Relaxed structures: Fm-3m Pt(100) on P21/c TaON(111)

12 cells of Pt(100) on 2 of TaON(111), with [010] along [10-1]; the film is strained by +2.0% and −2.1% in the plane and +0.2% along its normal. The learned potential PET-MAD placed the film on the substrate, for up to three pairs of terminations. DFT then relaxed up to 6 Å on each side of the interface, with the rest of the substrate held and the rest of the film rigid, and the same atoms of each slab alone.

The interface (N56O56Pt72Ta56), relaxed in r2SCAN+rVV10:
240
Lattice="4.0817 6.5724 0 -10.044 6.5724 0 0 0 43.2" pbc="T T F"
O -1.153 1.252 6.666
O -4.134 7.824 6.666
N -7.026 8.486 6.867
N 0.037 8.486 6.867
O -9.031 6.114 6.994
O -1.968 6.114 6.994
N -5.738 5.186 7.088
N 1.325 5.186 7.088
Ta -3.998 6.147 7.616
Ta 3.065 6.147 7.616
Ta -7.304 6.607 7.581
Ta -0.241 6.607 7.581
Ta -2.244 2.42 7.844
Ta 1.749 3.251 7.818
Ta -5.225 8.993 7.844
Ta -1.232 9.823 7.818
O -0.311 3.184 8.231
N -3.519 4.091 8.159
O -3.292 9.756 8.231
N -6.5 10.664 8.159
N -5.484 7.248 8.705
N 1.579 7.248 8.705
O -8.288 7.982 8.89
O -1.226 7.982 8.89
O -7.597 5.623 9.327
O -0.534 5.623 9.327
N -3.35 6.269 9.548
N 3.713 6.269 9.548
O -5.471 3.898 9.769
O 1.592 3.898 9.769
N -2.194 2.898 9.94
N -5.176 9.471 9.94
Ta -0.428 3.874 10.308
Ta -3.572 4.359 10.288
Ta -3.41 10.447 10.308
Ta -6.553 10.932 10.288
Ta -8.65 6.983 10.595
Ta -1.587 6.983 10.595
Ta -4.776 7.443 10.598
Ta 2.287 7.443 10.598
N -0.013 1.858 10.941
N -2.994 8.431 10.941
O -6.759 7.419 11.124
O 0.303 7.419 11.124
N -1.863 5.051 11.349
N -4.844 11.623 11.349
O -4.64 5.738 11.607
O 2.423 5.738 11.607
O -4.044 3.359 12.037
O -7.025 9.931 12.037
N 0.247 4.057 12.277
N -2.734 10.629 12.277
O -1.926 1.705 12.543
O -4.907 8.277 12.543
N -8.681 7.259 12.698
N -1.618 7.259 12.698
Ta -0.031 2.146 13.043
Ta -3.013 8.719 13.043
Ta -6.886 8.227 13.091
Ta 0.177 8.227 13.091
Ta -5.075 4.742 13.336
Ta 1.988 4.742 13.336
Ta -1.202 5.234 13.288
Ta -4.183 11.806 13.288
N -6.47 6.202 13.682
N 0.593 6.202 13.682
O -3.181 5.183 13.837
O -6.162 11.756 13.837
N 1.71 2.832 14.103
N -1.272 9.404 14.103
O -1.063 3.529 14.342
O -4.044 10.102 14.342
O -0.46 1.133 14.778
O -3.441 7.705 14.778
N -6.213 8.403 15.018
N 0.85 8.403 15.018
O -8.386 6.051 15.284
O -1.323 6.051 15.284
N -5.097 5.033 15.439
N 1.966 5.033 15.439
Ta -3.302 6.001 15.832
Ta -6.491 6.493 15.784
Ta 0.572 6.493 15.784
Ta -6.283 12.574 15.832
Ta -7.662 9.58 16.029
Ta -0.599 9.58 16.029
Ta -1.491 2.516 16.077
Ta -4.472 9.089 16.077
N -2.885 3.976 16.423
N -5.866 10.548 16.423
O 0.403 2.958 16.578
O -2.578 9.53 16.578
N -4.75 7.178 16.844
N 2.313 7.178 16.844
O -7.523 7.876 17.084
O -0.46 7.876 17.084
O -6.919 5.479 17.519
O 0.143 5.479 17.519
N -2.629 6.177 17.759
N -5.61 12.75 17.759
O -4.802 3.826 18.025
O 2.261 3.826 18.025
N -1.513 2.807 18.18
N -4.494 9.38 18.18
Ta -2.907 4.267 18.526
Ta -5.888 10.839 18.526
Ta 0.282 3.775 18.574
Ta -2.699 10.348 18.574
Ta -1.096 0.782 18.77
Ta -7.951 6.863 18.818
Ta -0.888 6.863 18.818
Ta -4.077 7.354 18.77
N 0.699 1.75 19.164
N -2.282 8.322 19.164
O -6.056 7.304 19.319
O 1.007 7.304 19.319
N -1.166 4.952 19.585
N -4.147 11.525 19.585
O -3.939 5.65 19.825
O 3.124 5.65 19.825
O -3.324 3.271 20.273
O -6.297 9.816 20.254
N 0.971 3.963 20.491
N -2.015 10.513 20.497
O -1.221 1.601 20.755
O -4.188 8.116 20.772
N -7.96 7.146 20.919
N -0.885 7.182 20.939
Ta 0.677 2.027 21.259
Ta -6.167 8.11 21.305
Ta 0.893 8.155 21.33
Ta -2.3 8.617 21.273
Ta -7.564 5.083 21.483
Ta -0.464 5.137 21.514
Ta 2.678 4.649 21.558
Ta -4.344 4.686 21.586
N -5.806 6.062 21.905
N 1.317 6.137 21.926
O -2.456 5.119 22.083
O -5.493 11.641 22.053
N -7.59 9.29 22.29
N -0.54 9.386 22.364
O -0.357 3.41 22.509
O -3.447 9.923 22.474
O 0.252 1.007 22.963
O -2.668 7.648 23.042
N -2.502 1.783 23.283
N -5.495 8.191 23.312
O -7.705 5.709 23.476
O -0.553 5.828 23.517
N 2.622 4.934 23.683
N -4.334 5.117 23.727
Ta -5.97 6.401 23.993
Ta -5.639 12.395 24.048
Ta -2.504 5.923 24.103
Ta 1.252 6.5 24.06
Ta -7.004 9.438 24.224
Ta -0.756 2.413 24.273
Ta -3.971 3.073 24.316
Ta -3.716 9.066 24.314
N -5.204 10.424 24.639
O 1.067 2.964 24.687
N -2.091 3.949 24.709
O -1.981 9.87 24.688
O -7.335 7.594 24.925
O -0.239 7.796 24.922
N 3.157 7.095 25.055
N -3.527 7.259 25.307
Pt -1.612 4.852 26.523
Pt -7.726 6.409 26.595
Pt -5.032 6.887 26.6
Pt -5.511 9.736 26.577
Pt -2.811 10.286 26.645
Pt 1.713 3.036 26.682
Pt 1.045 5.572 26.671
Pt -6.319 12.551 26.711
Pt -2.214 7.528 26.845
Pt 0.517 8.221 26.806
Pt -0.918 2.224 26.925
Pt -4.283 4.289 26.878
Pt -6.624 8.213 28.57
Pt -4.556 11.494 28.58
Pt -5.997 5.473 28.703
Pt -0.631 6.444 28.708
Pt -9.26 7.644 28.704
Pt -3.966 8.745 28.695
Pt -7.257 10.905 28.707
Pt -2.636 3.237 28.799
Pt 0.072 3.836 28.787
Pt -3.303 5.965 28.793
Pt 2.089 7.067 28.777
Pt -1.263 9.213 28.793
Pt -5.591 9.839 30.644
Pt -0.941 2.119 30.697
Pt -4.331 4.349 30.698
Pt -1.616 4.873 30.734
Pt 1.097 5.422 30.698
Pt -7.648 6.555 30.655
Pt -4.991 7.124 30.67
Pt -2.294 7.623 30.699
Pt 0.41 8.142 30.717
Pt -8.266 9.262 30.684
Pt -2.936 10.399 30.674
Pt -6.231 12.536 30.656
Pt -2.631 3.245 32.635
Pt 0.064 3.793 32.635
Pt -5.979 5.436 32.635
Pt -3.284 5.984 32.635
Pt -0.59 6.531 32.635
Pt 2.104 7.079 32.635
Pt -9.327 7.627 32.635
Pt -6.632 8.175 32.635
Pt -3.938 8.722 32.635
Pt -1.244 9.27 32.635
Pt -7.286 10.913 32.635
Pt -4.591 11.461 32.635
Pt -0.957 2.151 34.598
Pt -4.305 4.341 34.598
Pt -1.61 4.889 34.598
Pt 1.084 5.437 34.598
Pt -7.653 6.532 34.598
Pt -4.958 7.08 34.598
Pt -2.264 7.628 34.598
Pt 0.431 8.175 34.598
Pt -8.306 9.271 34.598
Pt -5.612 9.818 34.598
Pt -2.917 10.366 34.598
Pt -6.265 12.557 34.598
Pt -2.631 3.249 36.514
Pt 0.063 3.797 36.514
Pt -5.979 5.44 36.514
Pt -3.285 5.987 36.514
Pt -0.591 6.535 36.514
Pt 2.104 7.083 36.514
Pt -9.327 7.631 36.514
Pt -6.633 8.178 36.514
Pt -3.939 8.726 36.514
Pt -1.244 9.274 36.514
Pt -7.287 10.917 36.514
Pt -4.592 11.464 36.514

The strained slab of Fm-3m Pt(100) alone (Pt72), relaxed in r2SCAN+rVV10:
72
Lattice="4.0817 6.5724 0 -10.044 6.5724 0 0 0 23.04" pbc="T T F"
Pt -1.006 2.126 6.695
Pt -4.354 4.316 6.695
Pt -1.659 4.864 6.695
Pt 1.035 5.411 6.695
Pt -7.702 6.507 6.695
Pt -5.007 7.054 6.695
Pt -2.313 7.602 6.695
Pt 0.382 8.149 6.695
Pt -8.355 9.245 6.695
Pt -5.661 9.793 6.695
Pt -2.966 10.341 6.695
Pt -6.314 12.531 6.695
Pt -2.679 3.22 8.604
Pt 0.016 3.767 8.604
Pt -6.026 5.411 8.604
Pt -3.332 5.958 8.604
Pt -0.638 6.506 8.604
Pt 2.057 7.053 8.604
Pt -9.375 7.601 8.604
Pt -6.68 8.149 8.604
Pt -3.986 8.697 8.604
Pt -1.291 9.244 8.604
Pt -7.334 10.887 8.604
Pt -4.639 11.435 8.604
Pt -1.003 2.123 10.549
Pt -4.351 4.314 10.549
Pt -1.657 4.862 10.549
Pt 1.038 5.409 10.549
Pt -7.699 6.505 10.549
Pt -5.005 7.052 10.549
Pt -2.31 7.6 10.549
Pt 0.384 8.148 10.549
Pt -8.353 9.243 10.549
Pt -5.658 9.791 10.549
Pt -2.964 10.339 10.549
Pt -6.312 12.53 10.549
Pt -2.677 3.218 12.499
Pt 0.018 3.765 12.499
Pt -6.025 5.409 12.499
Pt -3.33 5.956 12.499
Pt -0.636 6.504 12.499
Pt 2.059 7.052 12.499
Pt -9.373 7.599 12.499
Pt -6.678 8.147 12.499
Pt -3.984 8.695 12.499
Pt -1.289 9.242 12.499
Pt -7.332 10.886 12.499
Pt -4.637 11.433 12.499
Pt -1.003 2.123 14.462
Pt -4.351 4.314 14.462
Pt -1.656 4.862 14.462
Pt 1.038 5.409 14.462
Pt -7.699 6.505 14.462
Pt -5.004 7.052 14.462
Pt -2.31 7.6 14.462
Pt 0.385 8.148 14.462
Pt -8.352 9.243 14.462
Pt -5.658 9.791 14.462
Pt -2.963 10.339 14.462
Pt -6.311 12.529 14.462
Pt -2.677 3.222 16.378
Pt 0.017 3.769 16.378
Pt -6.025 5.412 16.378
Pt -3.331 5.96 16.378
Pt -0.636 6.508 16.378
Pt 2.058 7.056 16.378
Pt -9.373 7.603 16.378
Pt -6.679 8.151 16.378
Pt -3.984 8.699 16.378
Pt -1.29 9.246 16.378
Pt -7.332 10.889 16.378
Pt -4.638 11.437 16.378
